Relaxed structures: C2/m Al2O3(100) on F-43m InP(110)

3 cells of Al2O3(100) on 2 of InP(110), with [001] along [001]; the film is strained by +4.9% and −4.4% in the plane and −1.0% along its normal. The learned potential PET-MAD placed the film on the substrate, for up to three pairs of terminations. DFT then relaxed up to 6 Å on each side of the interface, with the rest of the substrate held and the rest of the film rigid, and the same atoms of each slab alone.

The interface (48 Al, 22 In, 72 O and 22 P atoms), relaxed in r2SCAN+rVV10:
164
Lattice="0 5.886 0 -8.3241 0 0 0 0 60.48" pbc="T T F"
P -6.245 4.235 7.901
P -2.083 4.235 7.901
In -4.165 5.468 8.562
In -0.003 5.468 8.562
In -6.24 2.93 10.122
In -2.079 2.93 10.122
P -8.322 1.466 10.222
P -4.16 1.466 10.222
P -6.242 4.383 12.256
P -2.08 4.383 12.256
In -8.322 5.865 12.316
In -4.16 5.865 12.316
P -4.162 1.472 14.362
P 0 1.472 14.362
In -6.243 2.943 14.362
In -2.081 2.943 14.362
In -4.162 0 16.443
In 0 0 16.443
P -6.243 4.415 16.443
P -2.081 4.415 16.443
P -4.162 1.472 18.524
P 0 1.472 18.524
In -6.243 2.943 18.524
In -2.081 2.943 18.524
In -4.162 0 20.605
In 0 0 20.605
P -6.243 4.415 20.605
P -2.081 4.415 20.605
P -4.162 1.472 22.686
P 0 1.472 22.686
In -6.243 2.943 22.686
In -2.081 2.943 22.686
In -0.002 5.869 24.744
P -6.245 4.396 24.784
P -2.091 4.406 24.767
In -4.171 5.881 24.751
P -4.17 1.487 26.842
P -0.013 1.492 26.817
In -6.259 2.948 26.911
In -2.085 2.962 26.887
In -4.178 5.532 28.565
In -0.014 5.568 28.562
P -6.278 4.27 29.085
P -2.075 4.262 29.065
O -8.031 2.78 31.782
O -5.221 2.771 31.825
O -8.036 5.362 31.757
O -5.213 5.351 31.823
O -2.482 2.766 31.866
O -2.484 5.341 31.875
Al -6.622 4.048 31.969
Al -1.098 4.046 32.04
Al -3.851 4.041 32.109
Al -8.023 1.13 32.562
Al -5.239 1.122 32.591
Al -2.473 1.115 32.616
O -6.64 1.126 33.621
O -1.068 1.127 33.639
O -3.864 1.127 33.658
O -6.632 4.051 33.832
O -3.857 4.042 33.91
O -1.083 4.046 33.87
Al -8.011 4.077 34.881
Al -5.263 4.077 34.903
Al -2.46 4.076 34.924
Al -6.635 1.058 35.489
Al -3.86 1.054 35.504
Al -1.078 1.056 35.496
O -8.016 5.696 35.624
O -5.253 5.699 35.631
O -2.466 5.702 35.637
O -8.016 2.433 35.669
O -5.253 2.43 35.674
O -2.466 2.426 35.679
O -6.633 1.223 37.437
O -3.858 1.223 37.437
O -1.083 1.223 37.437
O -6.633 3.858 37.509
O -3.858 3.858 37.509
O -1.083 3.858 37.509
Al -8.019 2.604 37.608
Al -5.245 2.604 37.608
Al -2.47 2.604 37.608
Al -6.633 5.48 38.258
Al -3.858 5.48 38.258
Al -1.083 5.48 38.258
O -8.02 5.529 39.296
O -5.245 5.529 39.296
O -2.471 5.529 39.296
O -8.019 2.517 39.458
O -5.244 2.517 39.458
O -2.47 2.517 39.458
Al -6.632 2.565 40.496
Al -3.857 2.565 40.496
Al -1.082 2.565 40.496
Al -8.018 5.44 41.146
Al -5.244 5.44 41.146
Al -2.469 5.44 41.146
O -6.631 4.186 41.248
O -3.856 4.186 41.248
O -1.082 4.186 41.248
O -6.631 0.935 41.316
O -3.856 0.935 41.316
O -1.081 0.935 41.316
O -8.02 5.614 43.081
O -5.245 5.614 43.081
O -2.471 5.614 43.081
O -8.02 2.363 43.153
O -5.245 2.363 43.153
O -2.47 2.363 43.153
Al -6.632 1.109 43.252
Al -3.857 1.109 43.252
Al -1.083 1.109 43.252
Al -8.02 3.984 43.902
Al -5.245 3.984 43.902
Al -2.471 3.984 43.902
O -6.633 4.033 44.94
O -3.858 4.033 44.94
O -1.083 4.033 44.94
O -6.631 1.022 45.102
O -3.857 1.022 45.102
O -1.082 1.022 45.102
Al -8.019 1.07 46.14
Al -5.244 1.07 46.14
Al -2.47 1.07 46.14
Al -6.631 3.944 46.79
Al -3.856 3.944 46.79
Al -1.081 3.944 46.79
O -8.018 2.691 46.892
O -5.244 2.691 46.892
O -2.469 2.691 46.892
O -8.018 5.326 46.96
O -5.243 5.326 46.96
O -2.469 5.326 46.96
O -6.634 4.115 48.713
O -3.859 4.115 48.713
O -1.085 4.115 48.713
O -6.634 0.843 48.755
O -3.859 0.843 48.755
O -1.084 0.843 48.755
Al -8.021 5.488 48.907
Al -5.246 5.488 48.907
Al -2.471 5.488 48.907
Al -6.633 2.468 49.472
Al -3.858 2.468 49.472
Al -1.084 2.468 49.472
O -8.02 2.503 50.498
O -5.245 2.503 50.498
O -2.471 2.503 50.498
O -8.019 5.415 50.773
O -5.244 5.415 50.773
O -2.47 5.415 50.773
Al -6.631 5.426 51.833
Al -3.857 5.426 51.833
Al -1.082 5.426 51.833
Al -8.019 2.49 52.314
Al -5.244 2.49 52.314
Al -2.469 2.49 52.314
O -6.632 1.217 52.577
O -3.858 1.217 52.577
O -1.083 1.217 52.577
O -6.631 3.757 52.588
O -3.857 3.757 52.588
O -1.082 3.757 52.588

The strained slab of C2/m Al2O3(100) alone (48 Al and 72 O atoms), relaxed in r2SCAN+rVV10:
120
Lattice="0 5.886 0 -8.3241 0 0 0 0 34.56" pbc="T T F"
O -8.021 2.797 6.895
O -5.247 2.796 6.895
O -2.472 2.797 6.895
O -8.021 5.338 6.91
O -5.246 5.338 6.91
O -2.472 5.338 6.91
Al -6.634 4.065 7.165
Al -3.859 4.065 7.165
Al -1.084 4.065 7.165
Al -8.021 1.128 7.646
Al -5.246 1.128 7.646
Al -2.472 1.128 7.646
O -6.634 1.137 8.706
O -3.859 1.137 8.706
O -1.084 1.138 8.706
O -6.634 4.046 8.98
O -3.859 4.046 8.98
O -1.084 4.046 8.98
Al -8.021 4.082 10.008
Al -5.246 4.082 10.008
Al -2.472 4.082 10.008
Al -6.634 1.063 10.571
Al -3.859 1.063 10.571
Al -1.084 1.063 10.571
O -8.021 5.71 10.714
O -5.246 5.71 10.714
O -2.472 5.71 10.714
O -8.021 2.431 10.761
O -5.246 2.431 10.761
O -2.471 2.431 10.76
O -6.634 1.225 12.52
O -3.859 1.225 12.52
O -1.084 1.225 12.52
O -6.633 3.86 12.592
O -3.858 3.86 12.592
O -1.084 3.86 12.592
Al -8.02 2.606 12.69
Al -5.245 2.606 12.69
Al -2.471 2.606 12.69
Al -6.633 5.482 13.341
Al -3.859 5.482 13.341
Al -1.084 5.482 13.341
O -8.021 5.531 14.379
O -5.246 5.531 14.379
O -2.471 5.531 14.379
O -8.02 2.519 14.54
O -5.245 2.519 14.54
O -2.47 2.519 14.54
Al -6.632 2.567 15.578
Al -3.858 2.567 15.578
Al -1.083 2.567 15.578
Al -8.019 5.442 16.228
Al -5.244 5.442 16.228
Al -2.47 5.442 16.228
O -6.632 4.188 16.331
O -3.857 4.188 16.331
O -1.082 4.188 16.331
O -6.631 0.937 16.398
O -3.857 0.937 16.398
O -1.082 0.937 16.398
O -8.021 2.365 18.236
O -5.246 2.365 18.236
O -2.471 2.365 18.236
O -8.021 5.615 18.164
O -5.246 5.615 18.164
O -2.471 5.615 18.164
Al -6.633 1.111 18.334
Al -3.858 1.111 18.334
Al -1.083 1.111 18.334
Al -8.021 3.986 18.985
Al -5.246 3.986 18.985
Al -2.471 3.986 18.985
O -6.633 4.035 20.023
O -3.859 4.035 20.023
O -1.084 4.035 20.023
O -6.632 1.024 20.185
O -3.857 1.024 20.185
O -1.083 1.024 20.185
Al -8.02 1.072 21.223
Al -5.245 1.072 21.223
Al -2.47 1.072 21.223
Al -6.631 3.946 21.873
Al -3.857 3.946 21.873
Al -1.082 3.946 21.873
O -8.019 2.693 21.975
O -5.244 2.693 21.975
O -2.47 2.693 21.975
O -8.019 5.328 22.043
O -5.244 5.328 22.043
O -2.469 5.328 22.043
O -6.634 0.845 23.838
O -3.86 0.845 23.838
O -1.085 0.845 23.838
O -6.635 4.117 23.796
O -3.86 4.117 23.796
O -1.085 4.117 23.796
Al -8.021 5.49 23.99
Al -5.247 5.49 23.99
Al -2.472 5.49 23.99
Al -6.634 2.47 24.555
Al -3.859 2.47 24.555
Al -1.084 2.47 24.555
O -8.021 2.505 25.581
O -5.246 2.505 25.581
O -2.471 2.505 25.581
O -8.02 5.417 25.856
O -5.245 5.417 25.856
O -2.47 5.417 25.856
Al -6.632 5.428 26.916
Al -3.857 5.428 26.916
Al -1.083 5.428 26.916
Al -8.019 2.492 27.397
Al -5.245 2.492 27.397
Al -2.47 2.492 27.397
O -6.633 1.219 27.66
O -3.858 1.219 27.66
O -1.084 1.219 27.66
O -6.632 3.758 27.67
O -3.857 3.758 27.67
O -1.083 3.758 27.67
